Relaxed structures from a DFT study of the etch step (*F)2(*O)3AlF → the surface without it + AlF3(g) (AlF3 leaving; once the site has reacted with 3 HF) on bare α-Al2O3(0001)

They can include metastable forms and reference structures, such as a clean host or a free molecule. Learned potentials proposed many of the starting structures, and made any amorphous part.

A slab (Al55H3O84), relaxed in r2SCAN+rVV10 with the first 35 atoms held:
142
Lattice="12.5758 0 0 -6.2879 10.891 0 0 0 22.5" pbc="T T F"
Al 0 0 6
Al 8.09 1.56 6
Al 3.59 3.11 6
Al -0.9 4.67 6
Al 7.19 6.22 6
Al 2.7 7.78 6
Al -1.8 9.34 6
O 11 0.59 6.14
O 1.3 1.07 6.14
O 3.87 1.45 6.14
O 6.51 2.15 6.14
O 9.38 2.62 6.14
O -0.62 3.01 6.14
O 2.02 3.7 6.14
O 4.89 4.18 6.14
O 7.46 4.57 6.14
O -2.47 5.26 6.14
O 0.4 5.74 6.14
O 2.97 6.12 6.14
O 5.61 6.81 6.14
O -4.09 7.29 6.14
O -1.52 7.68 6.14
O 1.12 8.37 6.14
O 3.99 8.85 6.14
O 6.57 9.23 6.14
O -3.37 9.93 6.14
O -0.5 10.4 6.14
O 2.07 10.79 6.14
Al 5.39 1.04 7
Al 0.9 2.59 7
Al 8.98 4.15 7
Al 4.49 5.71 7
Al 0 7.26 7
Al -4.49 8.82 7
Al 3.59 10.37 7
Al 2.699 0.529 7.286
Al 10.779 2.08 7.292
Al 6.284 3.63 7.29
Al 1.793 5.184 7.293
Al -2.692 6.736 7.288
Al 5.385 8.296 7.287
Al 0.901 9.853 7.287
O 4.269 0.045 8.292
O 6.793 0.56 8.285
O 9.602 0.928 8.283
O -0.219 1.629 8.275
O 2.3 2.114 8.277
O 5.1 2.484 8.277
O 7.866 3.178 8.285
O 10.371 3.684 8.273
O 0.61 4.05 8.28
O 3.375 4.732 8.281
O 5.883 5.223 8.28
O 8.68 5.622 8.3
O -1.116 6.289 8.279
O 1.403 6.786 8.285
O 4.204 7.158 8.281
O 6.971 7.837 8.294
O -3.089 8.346 8.281
O -0.277 8.713 8.28
O 2.492 9.397 8.285
O 5.023 9.884 8.301
O -4.792 10.258 8.277
Al -0.001 0.044 9.171
Al 8.1 1.56 9.185
Al 3.588 3.116 9.178
Al -0.903 4.668 9.176
Al 7.149 6.203 9.197
Al 2.7 7.776 9.184
Al -1.764 9.317 9.183
Al -4.492 8.814 9.477
Al 5.404 1.037 9.574
Al 0.881 2.609 9.633
Al 8.981 4.148 9.603
Al 4.472 5.695 9.598
Al 0.011 7.253 9.593
Al 3.603 10.366 9.599
O 1.13 0.926 10.422
O 3.884 1.657 10.444
O -0.643 3.25 10.447
O 8.377 0.102 10.48
O 11.205 0.451 10.464
O 6.676 2.029 10.48
O 9.198 2.531 10.489
O 2.194 3.586 10.475
O 4.688 4.077 10.482
O 7.458 4.786 10.487
O -2.315 5.17 10.476
O 0.21 5.648 10.482
O 2.971 6.322 10.489
O 5.773 6.685 10.479
O 8.294 7.287 10.548
O -1.503 7.893 10.466
O 1.3 8.264 10.48
O 3.825 8.745 10.492
O -3.265 9.782 10.51
O -0.7 10.306 10.484
O 6.709 9.383 10.631
Al 2.728 0.55 11.345
Al 6.244 3.605 11.481
Al 1.767 5.151 11.498
Al -2.682 6.729 11.515
Al 5.365 8.274 11.548
Al 0.908 9.853 11.482
Al 10.87 2.102 11.571
Al -0.041 0.106 11.792
Al 8.108 1.56 11.757
Al 3.506 3.101 11.786
Al -0.923 4.669 11.751
Al 7.134 6.175 11.813
Al 2.68 7.767 11.764
Al -1.787 9.31 11.791
Al -4.53 8.705 12.048
O 6.966 0.447 12.616
O 9.621 1.143 12.637
O -0.274 1.624 12.573
O 2.406 1.905 12.568
H 1.42 1.99 12.635
O 5.049 2.667 12.616
O 7.654 3.069 12.629
O -2.041 3.584 12.637
O 0.575 4.281 12.636
O 3.156 4.619 12.646
O 6.014 5.074 12.648
O 8.685 5.785 12.621
O -1.306 6.199 12.631
O 1.561 6.661 12.629
O 6.762 7.716 12.622
O -2.957 8.231 12.574
O -0.268 8.911 12.642
O 2.303 9.304 12.629
O 5.174 9.804 12.634
O -4.75 10.405 12.63
O -2.218 10.861 12.59
O 4.185 7.346 12.656
Al 5.385 1.022 12.753
Al 8.956 4.132 12.803
Al 4.448 5.684 12.814
Al -0.004 7.25 12.819
Al 3.596 10.377 12.814
H 0.476 3.339 12.865
H -4.482 10.729 13.496

A slab (Al55H3O84), relaxed in r2SCAN+rVV10 with the first 35 atoms held:
142
Lattice="12.5758 0 0 -6.2879 10.891 0 0 0 22.5" pbc="T T F"
Al 0 0 6
Al 8.09 1.56 6
Al 3.59 3.11 6
Al -0.9 4.67 6
Al 7.19 6.22 6
Al 2.7 7.78 6
Al -1.8 9.34 6
O 11 0.59 6.14
O 1.3 1.07 6.14
O 3.87 1.45 6.14
O 6.51 2.15 6.14
O 9.38 2.62 6.14
O -0.62 3.01 6.14
O 2.02 3.7 6.14
O 4.89 4.18 6.14
O 7.46 4.57 6.14
O -2.47 5.26 6.14
O 0.4 5.74 6.14
O 2.97 6.12 6.14
O 5.61 6.81 6.14
O -4.09 7.29 6.14
O -1.52 7.68 6.14
O 1.12 8.37 6.14
O 3.99 8.85 6.14
O 6.57 9.23 6.14
O -3.37 9.93 6.14
O -0.5 10.4 6.14
O 2.07 10.79 6.14
Al 5.39 1.04 7
Al 0.9 2.59 7
Al 8.98 4.15 7
Al 4.49 5.71 7
Al 0 7.26 7
Al -4.49 8.82 7
Al 3.59 10.37 7
Al 2.701 0.53 7.29
Al 10.777 2.081 7.287
Al 6.282 3.63 7.29
Al 1.796 5.182 7.295
Al -2.69 6.737 7.289
Al 5.386 8.294 7.285
Al 0.899 9.852 7.286
O 4.265 0.04 8.296
O 6.787 0.555 8.284
O 9.596 0.927 8.283
O -0.225 1.631 8.266
O 2.298 2.112 8.285
O 5.099 2.482 8.278
O 7.868 3.178 8.283
O 10.375 3.679 8.278
O 0.607 4.047 8.281
O 3.382 4.734 8.277
O 5.892 5.227 8.275
O 8.687 5.621 8.3
O -1.115 6.287 8.281
O 1.403 6.784 8.283
O 4.208 7.162 8.278
O 6.975 7.84 8.295
O -3.088 8.35 8.288
O -0.278 8.711 8.28
O 2.491 9.395 8.283
O 5.018 9.886 8.297
O -4.791 10.259 8.278
Al -0.005 0.051 9.141
Al 8.085 1.557 9.179
Al 3.597 3.122 9.205
Al -0.9 4.666 9.186
Al 7.157 6.205 9.197
Al 2.7 7.773 9.179
Al -1.763 9.315 9.189
Al -4.489 8.818 9.486
Al 5.386 1.037 9.583
Al 0.907 2.608 9.632
Al 8.984 4.151 9.597
Al 4.484 5.69 9.592
Al 0.011 7.249 9.593
Al 3.586 10.359 9.592
O 1.087 0.919 10.428
O 2.209 3.611 10.449
O 8.365 0.099 10.478
O 11.185 0.452 10.46
O 3.878 1.652 10.451
O 6.678 2.029 10.474
O 9.2 2.526 10.48
O -0.623 3.217 10.469
O 4.704 4.086 10.477
O 7.47 4.787 10.484
O -2.296 5.144 10.484
O 0.217 5.636 10.479
O 2.981 6.336 10.472
O 5.781 6.684 10.477
O -1.501 7.885 10.469
O 1.299 8.266 10.473
O 3.824 8.747 10.489
O -0.715 10.302 10.487
O 8.306 7.282 10.551
O 6.682 9.376 10.614
O -3.296 9.782 10.56
Al 2.685 0.616 11.43
Al 10.812 2.089 11.491
Al 6.237 3.607 11.479
Al 1.807 5.188 11.456
Al -2.649 6.707 11.52
Al 5.373 8.248 11.54
Al 0.891 9.848 11.482
Al 12.524 0.004 11.721
Al 8.085 1.55 11.755
Al 3.461 3.067 11.848
Al -0.864 4.612 11.783
Al 7.164 6.173 11.812
Al 2.69 7.781 11.758
Al -1.798 9.321 11.801
Al -4.488 8.703 12.063
O 6.944 0.447 12.615
O 9.622 1.132 12.612
O -0.357 1.506 12.607
H 0.55 1.902 12.643
O 2.309 1.959 12.56
O 5.06 2.679 12.622
O 7.667 3.066 12.621
O -2.016 3.54 12.632
O 0.665 4.294 12.62
O 3.172 4.639 12.636
O 8.713 5.769 12.62
O -1.268 6.156 12.636
O 1.578 6.683 12.615
O 4.195 7.341 12.646
O 6.784 7.719 12.613
O -2.928 8.203 12.594
O -0.273 8.906 12.638
O 2.29 9.306 12.629
O 5.157 9.781 12.624
O -4.782 10.396 12.642
O -2.231 10.857 12.626
O 6.041 5.078 12.651
Al 5.362 1.029 12.781
Al 8.982 4.115 12.788
Al 4.474 5.682 12.809
Al 0.006 7.247 12.812
Al 3.586 10.367 12.805
H 1.082 3.484 12.944
H -4.544 10.793 13.489
